Relaxed structures: R32 Ni3Se2(10-11) on Pmn21 Ag3PS4(100)

5 cells of Ni3Se2(10-11) on 2 of Ag3PS4(100), with [2-1-1-3] along [01-1]; the film is strained by +3.2% and −1.8% in the plane and −0.5% along its normal. The learned potential PET-MAD placed the film on the substrate, for up to three pairs of terminations. DFT then relaxed up to 6 Å on each side of the interface, with the rest of the substrate held and the rest of the film rigid, and the same atoms of each slab alone.

The interface (36 Ag, 45 Ni, 12 P, 48 S and 30 Se atoms), relaxed in r2SCAN+rVV10:
171
Lattice="6.4887 6.8547 0 -6.4887 6.8547 0 0 0 48" pbc="T T F"
S -4.183 4.721 6.995
S 2.306 4.721 6.995
Ag -3.85 9.336 7.609
Ag 2.639 9.336 7.609
S -1.231 5.432 8.327
S -1.231 12.287 8.327
P -3.252 5.496 8.617
P 3.236 5.496 8.617
S -4.103 7.39 8.875
S 2.385 7.39 8.875
Ag -0.203 0.552 9.295
Ag -0.203 7.407 9.295
S -3.801 4.559 10.399
S 2.688 4.559 10.399
Ag -2.941 8.976 10.458
Ag 3.548 8.976 10.458
Ag 0.139 4.883 10.568
Ag 0.138 11.738 10.568
S -0.501 2.406 10.883
S -0.501 9.261 10.883
P 0.167 1.339 12.536
Ag -3.265 5.852 12.536
Ag 3.223 5.852 12.536
S -0.699 6.331 12.536
S 5.789 6.331 12.536
S -4.282 8.176 12.536
P 0.167 8.193 12.536
S 2.207 8.176 12.536
S -0.468 2.363 14.211
Ag 0.337 4.81 14.223
S -0.468 9.218 14.211
Ag 0.337 11.664 14.223
S -3.712 4.492 14.64
S 2.776 4.492 14.64
Ag -2.907 8.9 14.628
Ag 3.581 8.9 14.628
Ag -0.021 1.003 16.315
P -3.078 5.516 16.315
S -1.038 5.533 16.315
P 3.411 5.516 16.315
S -3.943 7.378 16.315
S 2.545 7.378 16.315
Ag -0.021 7.857 16.315
S -1.038 12.388 16.315
S -3.712 4.492 17.99
S 2.776 4.492 17.99
Ag -2.907 8.9 18.001
Ag 3.581 8.9 18.001
S -0.468 2.363 18.418
Ag 0.337 4.81 18.407
S -0.468 9.218 18.418
Ag 0.337 11.664 18.407
P 0.167 1.339 20.093
Ag -3.265 5.852 20.093
Ag 3.223 5.852 20.093
S -0.699 6.331 20.093
S 5.789 6.331 20.093
S -4.282 8.176 20.093
P 0.167 8.193 20.093
S 2.207 8.176 20.093
S -0.468 2.363 21.768
Ag 0.337 4.81 21.78
S -0.468 9.218 21.768
Ag 0.337 11.664 21.78
S -3.712 4.492 22.197
S 2.776 4.492 22.197
Ag -2.907 8.9 22.185
Ag 3.581 8.9 22.185
Ag 0.144 7.341 23.378
Ag 0.007 0.636 23.6
P -3.097 5.473 23.929
P 3.389 5.458 23.933
S -3.888 7.361 23.905
S 2.655 7.385 23.925
S -1.048 12.125 23.968
S -1.058 5.282 24.06
Ag -2.756 9.134 25.212
Ag 3.81 9.167 25.272
S 2.488 4.486 25.477
S -0.01 8.823 25.518
S -0.13 2.197 25.643
S -3.84 4.555 25.646
Ag 0.066 11.579 26.308
Ag -0.519 4.688 26.559
S 4.742 6.516 27.191
P -0.424 1.234 27.445
P -0.463 8.569 27.459
Ag -2.992 5.923 27.729
S -2.413 9.012 27.764
Ag 2.823 8.416 27.912
Ag 2.065 5.433 27.975
S -5.058 7.667 28.21
S -0.27 6.567 28.26
S 0.836 9.941 28.422
S -1.418 2.726 28.499
Ag -1.92 11.341 28.845
Se 1.205 3.45 30.387
Se -2.766 4.778 30.393
Ni -1.066 6.477 30.424
Ni -5.149 7.812 30.432
Se 2.469 7.431 30.477
Ni 4.164 9.175 30.473
Ni 0.158 10.437 30.482
Se -0.181 12.847 30.534
Ni 2.708 5.141 30.611
Se -1.488 8.768 30.668
Ni -0.786 4.094 31.47
Ni -4.695 5.41 31.513
Ni 4.404 6.775 31.551
Ni 0.544 8.14 31.601
Ni -3.445 9.575 31.565
Ni -2.421 5.775 32.52
Se -4.045 7.502 32.537
Ni 0.16 0.244 32.583
Se -1.355 2.038 32.59
Ni 1.44 4.356 32.612
Se 3.797 4.737 32.637
Se -0.11 6.104 32.585
Ni 2.835 8.505 32.557
Ni -1.101 9.854 32.638
Se 1.228 10.22 32.596
Se 1.088 3.299 34.639
Se -2.795 4.7 34.602
Se 2.4 7.438 34.61
Se -1.506 8.782 34.645
Se -0.204 12.897 34.63
Ni 2.738 5.064 34.672
Ni -1.158 6.421 34.655
Ni -5.044 7.786 34.661
Ni 4.056 9.177 34.657
Ni 0.164 10.536 34.671
Ni -0.842 4.05 35.701
Ni -4.735 5.421 35.701
Ni 4.349 6.792 35.701
Ni 0.456 8.163 35.701
Ni -3.437 9.534 35.701
Ni 0.147 0.254 36.734
Se -1.414 1.995 36.74
Ni 1.445 4.367 36.734
Se 3.777 4.737 36.74
Ni -2.449 5.738 36.734
Se -0.116 6.108 36.74
Se -4.01 7.479 36.74
Ni 2.742 8.48 36.734
Ni -1.151 9.851 36.734
Se 1.181 10.22 36.74
Se 1.022 3.308 38.769
Se -2.871 4.679 38.769
Ni 2.768 5.05 38.794
Ni -1.125 6.421 38.794
Se 2.32 7.421 38.769
Ni -5.018 7.792 38.794
Se -1.573 8.792 38.769
Ni 4.066 9.163 38.794
Ni 0.173 10.534 38.794
Se -0.276 12.905 38.769
Ni -0.932 4.067 39.89
Ni -4.826 5.438 39.89
Ni 4.258 6.809 39.89
Ni 0.365 8.18 39.89
Ni -3.528 9.551 39.89
Ni 0.038 0.418 40.713
Ni 1.336 4.531 40.713
Ni -2.558 5.902 40.713
Ni 2.633 8.644 40.713
Ni -1.26 10.014 40.713
Se -1.581 2.01 41.007
Se 3.61 4.752 41.007
Se -0.284 6.123 41.007
Se -4.177 7.494 41.007
Se 1.014 10.236 41.007

The strained slab of R32 Ni3Se2(10-11) alone (45 Ni and 30 Se atoms), relaxed in r2SCAN+rVV10:
75
Lattice="6.4887 6.8547 0 -6.4887 6.8547 0 0 0 24" pbc="T T F"
Se 1.214 3.447 6.696
Se -2.679 4.818 6.696
Se 2.512 7.56 6.696
Se -1.382 8.931 6.696
Se -0.084 13.043 6.697
Ni 2.719 5.233 6.972
Ni -1.174 6.604 6.972
Ni -5.067 7.975 6.972
Ni 4.017 9.346 6.972
Ni 0.124 10.717 6.972
Ni -0.756 4.116 7.825
Ni -4.649 5.487 7.825
Ni 4.435 6.858 7.825
Ni 0.542 8.229 7.825
Ni -3.351 9.6 7.825
Ni 0.192 0.255 8.907
Se -1.345 2.03 8.92
Ni 1.49 4.367 8.907
Se 3.846 4.772 8.92
Ni -2.403 5.738 8.907
Se -0.047 6.143 8.92
Se -3.941 7.514 8.92
Ni 2.788 8.48 8.907
Ni -1.105 9.851 8.907
Se 1.25 10.256 8.92
Se 1.121 3.305 10.942
Se -2.772 4.676 10.942
Se 2.419 7.418 10.942
Se -1.475 8.789 10.942
Se -0.177 12.902 10.942
Ni 2.773 5.047 10.981
Ni -1.12 6.418 10.981
Ni -5.014 7.788 10.981
Ni 4.071 9.159 10.981
Ni 0.177 10.53 10.981
Ni -0.813 4.047 12.021
Ni -4.707 5.418 12.021
Ni 4.378 6.789 12.021
Ni 0.484 8.16 12.021
Ni -3.409 9.531 12.021
Ni 0.175 0.251 13.055
Se -1.386 1.992 13.06
Ni 1.473 4.364 13.055
Se 3.805 4.734 13.06
Ni -2.421 5.735 13.055
Se -0.088 6.105 13.06
Se -3.982 7.476 13.06
Ni 2.77 8.477 13.055
Ni -1.123 9.848 13.055
Se 1.209 10.217 13.06
Se 1.05 3.305 15.089
Se -2.843 4.676 15.089
Ni 2.796 5.047 15.114
Ni -1.097 6.418 15.114
Se 2.348 7.418 15.089
Ni -4.99 7.789 15.114
Se -1.545 8.789 15.089
Ni 4.094 9.16 15.114
Ni 0.201 10.531 15.114
Se -0.247 12.902 15.089
Ni -0.904 4.064 16.21
Ni -4.798 5.435 16.21
Ni 4.287 6.806 16.21
Ni 0.393 8.177 16.21
Ni -3.5 9.548 16.21
Ni 0.066 0.415 17.033
Ni 1.364 4.528 17.033
Ni -2.53 5.899 17.033
Ni 2.661 8.641 17.033
Ni -1.232 10.011 17.033
Se -1.553 2.007 17.327
Se 3.638 4.749 17.327
Se -0.255 6.12 17.327
Se -4.149 7.491 17.327
Se 1.042 10.232 17.327
